Relaxed structures: bilayer GeS

The layers stand free in vacuum.

One layer alone (2 Ge and 2 S atoms), relaxed in r2SCAN+rVV10:
4
Lattice="3.5721 0 0 0 4.5038 0 0 0 22.68" pbc="T T F"
Ge 2.679 2.833 12.67
S 0.893 4.437 12.966
S 2.679 2.184 14.979
Ge 0.893 0.581 15.277
